Relaxed crystal structures

CrVMoO7 (R3), relaxed in r2SCAN+U:
{"group": "R3", "cell": {"a": 5.274, "c": 21.108}, "sites": [["Cr", "3a", 0, 0, 0], ["V", "3a", 0, 0, 0.4083], ["Mo", "3a", 0, 0, 0.5814], ["O", "3a", 0, 0, 0.4956], ["O", "9b", 0.2632, 0.3359, 0.05], ["O", "9b", 0.7362, 0.6745, 0.9424]]}

ScCrVO7 (R3), relaxed in r2SCAN+U:
{"group": "R3", "cell": {"a": 5.45, "c": 21.059}, "sites": [["Sc", "3a", 0, 0, 0], ["V", "3a", 0, 0, 0.4111], ["Cr", "3a", 0, 0, 0.5779], ["O", "3a", 0, 0, 0.4975], ["O", "9b", 0.2635, 0.3484, 0.0514], ["O", "9b", 0.7532, 0.647, 0.9365]]}

LuCrVO7 (R3), relaxed in r2SCAN+U:
{"group": "R3", "cell": {"a": 5.639, "c": 21.391}, "sites": [["Lu", "3a", 0, 0, 0], ["V", "3a", 0, 0, 0.4128], ["Cr", "3a", 0, 0, 0.5771], ["O", "3a", 0, 0, 0.4982], ["O", "9b", 0.2605, 0.3575, 0.0535], ["O", "9b", 0.7626, 0.6398, 0.9354]]}

LuCr2O7 (P1), relaxed in r2SCAN+U:
{"group": "P1", "cell": {"a": 5.626, "b": 5.648, "c": 7.721, "alpha": 90.18, "beta": 111.36, "gamma": 119.12}, "sites": [["Lu", "1a", 0, 0, 0], ["Cr", "1a", 0.1654, 0.5779, 0.7401], ["Cr", "1a", 0.8243, 0.4149, 0.2474], ["O", "1a", 0.0044, 0.701, 0.8191], ["O", "1a", 0.1236, 0.2975, 0.8161], ["O", "1a", 0.4728, 0.1641, 0.1775], ["O", "1a", 0.5191, 0.8167, 0.8122], ["O", "1a", 0.8644, 0.6977, 0.1732], ["O", "1a", 0.9942, 0.2968, 0.1695], ["O", "1a", 0.9985, 0.4979, 0.4969]]}

CrUO6 (I-4), relaxed in r2SCAN+U:
{"group": "I-4", "cell": {"a": 7.169, "c": 5.989}, "sites": [["U", "2a", 0, 0, 0], ["Cr", "2c", 0, 0.5, 0.25], ["O", "4e", 0, 0, 0.2918], ["O", "8g", 0.0264, 0.3199, 0.083]]}

ScCrVO7 (R3), relaxed in PBE+U:
{"group": "R3", "cell": {"a": 5.663, "c": 21.221}, "sites": [["Sc", "3a", 0, 0, 0], ["V", "3a", 0, 0, 0.4115], ["Cr", "3a", 0, 0, 0.5783], ["O", "3a", 0, 0, 0.4978], ["O", "9b", 0.2115, 0.3455, 0.0518], ["O", "9b", 0.7978, 0.6467, 0.9369]]}
